Relaxed structures from a DFT study of atomic H adsorbed on Ru(0001) precovered with 2.0 CN per nm²

They can include metastable forms and reference structures, such as a clean host or a free molecule. Learned potentials proposed many of the starting structures, and made any amorphous part.

A slab (C2HN2Ru64), relaxed in rev-vdW-DF2 with the first 32 atoms held:
69
Lattice="10.8425 0 0 -5.4212 9.3898 0 0 0 22.5" pbc="T T F"
Ru 0 1.565 6
Ru 2.711 1.565 6
Ru 5.421 1.565 6
Ru 8.132 1.565 6
Ru -1.355 3.912 6
Ru 1.355 3.912 6
Ru 4.066 3.912 6
Ru 6.777 3.912 6
Ru -2.711 6.26 6
Ru 0 6.26 6
Ru 2.711 6.26 6
Ru 5.421 6.26 6
Ru -4.066 8.607 6
Ru -1.355 8.607 6
Ru 1.355 8.607 6
Ru 4.066 8.607 6
Ru 1.355 0.783 8.138
Ru 4.066 0.783 8.138
Ru 6.777 0.783 8.138
Ru 9.487 0.783 8.138
Ru 0 3.13 8.138
Ru 2.711 3.13 8.138
Ru 5.421 3.13 8.138
Ru 8.132 3.13 8.138
Ru -1.355 5.477 8.138
Ru 1.355 5.477 8.138
Ru 4.066 5.477 8.138
Ru 6.777 5.477 8.138
Ru -2.711 7.825 8.138
Ru 0 7.825 8.138
Ru 2.711 7.825 8.138
Ru 5.421 7.825 8.138
Ru -2.704 6.259 10.244
Ru 4.068 8.612 10.249
Ru 0.005 1.568 10.26
Ru 2.72 1.559 10.271
Ru 5.427 1.562 10.266
Ru 8.139 1.565 10.281
Ru -1.345 3.907 10.268
Ru 1.362 3.909 10.269
Ru 4.073 3.909 10.276
Ru 6.776 3.907 10.271
Ru 0.007 6.261 10.266
Ru 2.711 6.255 10.274
Ru 5.428 6.256 10.265
Ru -4.053 8.608 10.279
Ru -1.35 8.603 10.274
Ru 1.362 8.602 10.27
Ru 1.382 0.819 12.341
Ru 4.083 0.789 12.346
Ru 6.743 0.785 12.32
Ru 0.023 3.117 12.324
Ru 2.711 3.132 12.328
Ru 5.41 3.107 12.324
Ru 8.137 3.109 12.335
Ru 4.072 5.445 12.324
Ru 6.747 5.424 12.348
Ru 1.334 5.46 12.321
Ru 0.05 7.834 12.327
Ru 5.403 7.8 12.341
Ru 9.495 0.83 12.389
Ru -1.315 5.437 12.361
Ru -2.705 7.842 12.423
Ru 2.682 7.776 12.373
H 2.707 0.014 13.442
C -2.703 6.399 13.771
C 4.053 8.839 13.79
N -2.745 5.24 14.214
N 4.068 7.673 14.221

A slab (C2HN2Ru64), relaxed in rev-vdW-DF2 with the first 32 atoms held:
69
Lattice="10.8425 0 0 -5.4212 9.3898 0 0 0 22.5" pbc="T T F"
Ru 0 1.565 6
Ru 2.711 1.565 6
Ru 5.421 1.565 6
Ru 8.132 1.565 6
Ru -1.355 3.912 6
Ru 1.355 3.912 6
Ru 4.066 3.912 6
Ru 6.777 3.912 6
Ru -2.711 6.26 6
Ru 0 6.26 6
Ru 2.711 6.26 6
Ru 5.421 6.26 6
Ru -4.066 8.607 6
Ru -1.355 8.607 6
Ru 1.355 8.607 6
Ru 4.066 8.607 6
Ru 1.355 0.783 8.138
Ru 4.066 0.783 8.138
Ru 6.777 0.783 8.138
Ru 9.487 0.783 8.138
Ru 0 3.13 8.138
Ru 2.711 3.13 8.138
Ru 5.421 3.13 8.138
Ru 8.132 3.13 8.138
Ru -1.355 5.477 8.138
Ru 1.355 5.477 8.138
Ru 4.066 5.477 8.138
Ru 6.777 5.477 8.138
Ru -2.711 7.825 8.138
Ru 0 7.825 8.138
Ru 2.711 7.825 8.138
Ru 5.421 7.825 8.138
Ru -0.002 1.568 10.261
Ru 2.726 1.564 10.279
Ru 5.431 1.564 10.263
Ru 8.139 1.564 10.263
Ru -1.353 3.906 10.268
Ru 1.363 3.913 10.25
Ru 4.075 3.909 10.285
Ru 6.784 3.905 10.278
Ru -2.705 6.248 10.261
Ru 0.005 6.26 10.256
Ru 2.712 6.262 10.265
Ru 5.441 6.258 10.272
Ru -4.057 8.607 10.288
Ru -1.347 8.601 10.282
Ru 1.356 8.603 10.26
Ru 4.072 8.609 10.25
Ru 1.382 0.774 12.338
Ru 4.1 0.766 12.345
Ru 6.751 0.791 12.323
Ru 5.432 3.116 12.325
Ru 8.142 3.123 12.327
Ru -1.377 5.489 12.321
Ru 4.1 5.466 12.321
Ru 6.798 5.459 12.324
Ru -2.7 7.798 12.344
Ru 0.025 7.813 12.324
Ru 9.48 0.81 12.383
Ru -0.006 3.097 12.362
Ru 2.733 3.102 12.364
Ru 1.344 5.511 12.38
Ru 2.689 7.793 12.361
Ru 5.443 7.778 12.362
H -2.697 9.356 13.419
C 1.361 4.155 13.804
C 4.075 8.822 13.79
N 1.345 2.997 14.243
N 4.059 7.654 14.214

A slab (C2HN2Ru64), relaxed in rev-vdW-DF2 with the first 32 atoms held:
69
Lattice="10.8425 0 0 -5.4212 9.3898 0 0 0 22.5" pbc="T T F"
Ru 0 1.565 6
Ru 2.711 1.565 6
Ru 5.421 1.565 6
Ru 8.132 1.565 6
Ru -1.355 3.912 6
Ru 1.355 3.912 6
Ru 4.066 3.912 6
Ru 6.777 3.912 6
Ru -2.711 6.26 6
Ru 0 6.26 6
Ru 2.711 6.26 6
Ru 5.421 6.26 6
Ru -4.066 8.607 6
Ru -1.355 8.607 6
Ru 1.355 8.607 6
Ru 4.066 8.607 6
Ru 1.355 0.783 8.138
Ru 4.066 0.783 8.138
Ru 6.777 0.783 8.138
Ru 9.487 0.783 8.138
Ru 0 3.13 8.138
Ru 2.711 3.13 8.138
Ru 5.421 3.13 8.138
Ru 8.132 3.13 8.138
Ru -1.355 5.477 8.138
Ru 1.355 5.477 8.138
Ru 4.066 5.477 8.138
Ru 6.777 5.477 8.138
Ru -2.711 7.825 8.138
Ru 0 7.825 8.138
Ru 2.711 7.825 8.138
Ru 5.421 7.825 8.138
Ru 4.08 3.905 10.245
Ru 0.003 1.559 10.26
Ru 2.717 1.56 10.281
Ru 5.432 1.56 10.254
Ru 8.138 1.561 10.274
Ru -1.351 3.904 10.271
Ru 1.359 3.9 10.268
Ru 6.788 3.912 10.261
Ru -2.707 6.25 10.262
Ru 0 6.253 10.256
Ru 2.723 6.256 10.268
Ru 5.428 6.26 10.273
Ru -4.064 8.608 10.282
Ru -1.351 8.607 10.273
Ru 1.358 8.609 10.272
Ru 4.073 8.604 10.278
Ru 1.344 0.792 12.35
Ru 4.086 0.752 12.341
Ru 6.78 0.798 12.323
Ru 9.492 0.783 12.327
Ru -0.005 3.083 12.322
Ru 8.136 3.127 12.33
Ru 1.367 5.489 12.345
Ru 6.804 5.494 12.327
Ru -2.74 7.823 12.339
Ru 2.733 7.848 12.328
Ru 5.42 7.817 12.329
Ru 2.681 3.147 12.354
Ru 5.476 3.099 12.38
Ru -1.408 5.447 12.387
Ru 4.059 5.503 12.357
Ru 0.033 7.869 12.359
H 2.705 0 13.421
C 4.296 3.783 13.792
C -0.219 6.151 13.79
N 0.773 6.764 14.215
N 3.306 4.356 14.263

A slab (C2HN2Ru64), relaxed in rev-vdW-DF2 with the first 32 atoms held:
69
Lattice="10.8425 0 0 -5.4212 9.3898 0 0 0 22.5" pbc="T T F"
Ru 0 1.565 6
Ru 2.711 1.565 6
Ru 5.421 1.565 6
Ru 8.132 1.565 6
Ru -1.355 3.912 6
Ru 1.355 3.912 6
Ru 4.066 3.912 6
Ru 6.777 3.912 6
Ru -2.711 6.26 6
Ru 0 6.26 6
Ru 2.711 6.26 6
Ru 5.421 6.26 6
Ru -4.066 8.607 6
Ru -1.355 8.607 6
Ru 1.355 8.607 6
Ru 4.066 8.607 6
Ru 1.355 0.783 8.138
Ru 4.066 0.783 8.138
Ru 6.777 0.783 8.138
Ru 9.487 0.783 8.138
Ru 0 3.13 8.138
Ru 2.711 3.13 8.138
Ru 5.421 3.13 8.138
Ru 8.132 3.13 8.138
Ru -1.355 5.477 8.138
Ru 1.355 5.477 8.138
Ru 4.066 5.477 8.138
Ru 6.777 5.477 8.138
Ru -2.711 7.825 8.138
Ru 0 7.825 8.138
Ru 2.711 7.825 8.138
Ru 5.421 7.825 8.138
Ru -4.055 8.6 10.249
Ru 0.013 1.565 10.267
Ru 2.716 1.568 10.26
Ru 5.426 1.562 10.274
Ru 8.137 1.556 10.282
Ru -1.342 3.907 10.254
Ru 1.362 3.91 10.265
Ru 4.07 3.913 10.273
Ru 6.781 3.898 10.271
Ru -2.698 6.259 10.267
Ru 0.006 6.262 10.268
Ru 2.718 6.257 10.27
Ru 5.424 6.251 10.282
Ru -1.348 8.604 10.257
Ru 1.36 8.604 10.274
Ru 4.07 8.59 10.271
Ru 4.08 0.795 12.346
Ru 9.464 0.753 12.321
Ru 2.698 3.13 12.322
Ru 6.754 5.448 12.322
Ru 1.385 5.499 12.324
Ru 4.06 5.469 12.325
Ru -0.006 7.81 12.324
Ru 2.689 7.819 12.324
Ru 1.345 0.813 12.353
Ru 6.786 0.771 12.353
Ru 0.041 3.121 12.384
Ru 5.404 3.143 12.35
Ru 8.101 3.134 12.355
Ru -1.37 5.511 12.361
Ru -2.671 7.82 12.379
Ru 5.374 7.821 12.362
H 5.433 1.554 13.426
C -1.156 3.801 13.79
C -3.875 8.492 13.784
N -2.163 4.386 14.223
N -4.879 9.082 14.216

A slab (C2HN2Ru64), relaxed in rev-vdW-DF2 with the first 32 atoms held:
69
Lattice="10.8425 0 0 -5.4212 9.3898 0 0 0 22.5" pbc="T T F"
Ru 0 1.565 6
Ru 2.711 1.565 6
Ru 5.421 1.565 6
Ru 8.132 1.565 6
Ru -1.355 3.912 6
Ru 1.355 3.912 6
Ru 4.066 3.912 6
Ru 6.777 3.912 6
Ru -2.711 6.26 6
Ru 0 6.26 6
Ru 2.711 6.26 6
Ru 5.421 6.26 6
Ru -4.066 8.607 6
Ru -1.355 8.607 6
Ru 1.355 8.607 6
Ru 4.066 8.607 6
Ru 1.355 0.783 8.138
Ru 4.066 0.783 8.138
Ru 6.777 0.783 8.138
Ru 9.487 0.783 8.138
Ru 0 3.13 8.138
Ru 2.711 3.13 8.138
Ru 5.421 3.13 8.138
Ru 8.132 3.13 8.138
Ru -1.355 5.477 8.138
Ru 1.355 5.477 8.138
Ru 4.066 5.477 8.138
Ru 6.777 5.477 8.138
Ru -2.711 7.825 8.138
Ru 0 7.825 8.138
Ru 2.711 7.825 8.138
Ru 5.421 7.825 8.138
Ru -2.697 6.253 10.249
Ru 0.008 1.562 10.275
Ru 2.717 1.56 10.267
Ru 5.428 1.565 10.282
Ru 8.138 1.56 10.266
Ru -1.346 3.909 10.263
Ru 1.357 3.908 10.263
Ru 4.071 3.906 10.261
Ru 6.779 3.904 10.262
Ru 5.426 6.246 10.272
Ru 0.006 6.254 10.267
Ru 2.713 6.253 10.252
Ru -4.055 8.608 10.282
Ru -1.35 8.612 10.269
Ru 1.362 8.611 10.265
Ru 4.07 8.608 10.283
Ru 1.368 0.81 12.325
Ru 9.487 0.815 12.325
Ru -0.001 3.134 12.327
Ru 2.702 3.101 12.32
Ru 8.146 3.101 12.321
Ru 5.418 3.172 12.349
Ru 5.424 7.848 12.329
Ru 0.007 7.855 12.315
Ru 4.049 0.775 12.354
Ru 6.806 0.764 12.352
Ru -1.309 5.448 12.392
Ru 1.317 5.45 12.39
Ru 4.097 5.463 12.359
Ru 6.758 5.469 12.351
Ru -2.718 7.875 12.362
Ru 2.726 7.884 12.369
H 5.439 1.589 13.377
C -2.525 6.163 13.772
C 2.53 6.16 13.772
N -3.538 6.729 14.216
N 3.547 6.737 14.199
